Relaxed crystal structures

CuTi6N4 (Cmcm), relaxed in r2SCAN:
{"group": "Cmcm", "cell": {"a": 3.043, "b": 10.146, "c": 15.778}, "sites": [["Cu", "4c", 0, 0.1592, 0.25], ["Ti", "4a", 0, 0, 0], ["Ti", "4c", 0, 0.8527, 0.25], ["Ti", "8f", 0, 0.2774, 0.0792], ["Ti", "8f", 0, 0.4636, 0.6499], ["N", "8f", 0, 0.0924, 0.6216], ["N", "8f", 0, 0.3624, 0.5398]]}

Mg4TiN4 (Cmcm), relaxed in r2SCANh:
{"group": "Cmcm", "cell": {"a": 8.419, "b": 7.869, "c": 6.556}, "sites": [["Ti", "4c", 0, 0.3387, 0.25], ["Mg", "8e", 0.1594, 0, 0], ["Mg", "8g", 0.3479, 0.2216, 0.25], ["N", "8f", 0, 0.2051, -0.0009], ["N", "8g", 0.2013, 0.4595, 0.25]]}

BaTiN2 (P4/nmm), relaxed in r2SCAN:
{"group": "P4/nmm", "origin": 2, "cell": {"a": 3.985, "c": 8.04}, "sites": [["Ba", "2c", 0.25, 0.25, 0.3309], ["Ti", "2c", 0.25, 0.25, 0.9207], ["N", "2a", 0.75, 0.25, 0], ["N", "2c", 0.25, 0.25, 0.6953]]}

TiNbN2 (Pmmn), relaxed in r2SCAN:
{"group": "Pmmn", "origin": 2, "cell": {"a": 2.948, "b": 5.343, "c": 5.118}, "sites": [["Ti", "2a", 0.25, 0.25, 0.0846], ["Nb", "2b", 0.25, 0.75, 0.4177], ["N", "4e", 0.25, 0.5014, 0.7555]]}

CuTi6N4 (R-3m), relaxed in r2SCAN:
{"group": "R-3m", "cell": {"a": 2.99, "c": 48.349}, "sites": [["Cu", "3a", 0, 0, 0], ["Ti", "6c", 0, 0, 0.2901], ["Ti", "6c", 0, 0, 0.4254], ["Ti", "6c", 0, 0, 0.1411], ["N", "6c", 0, 0, 0.0665], ["N", "6c", 0, 0, 0.2154]]}
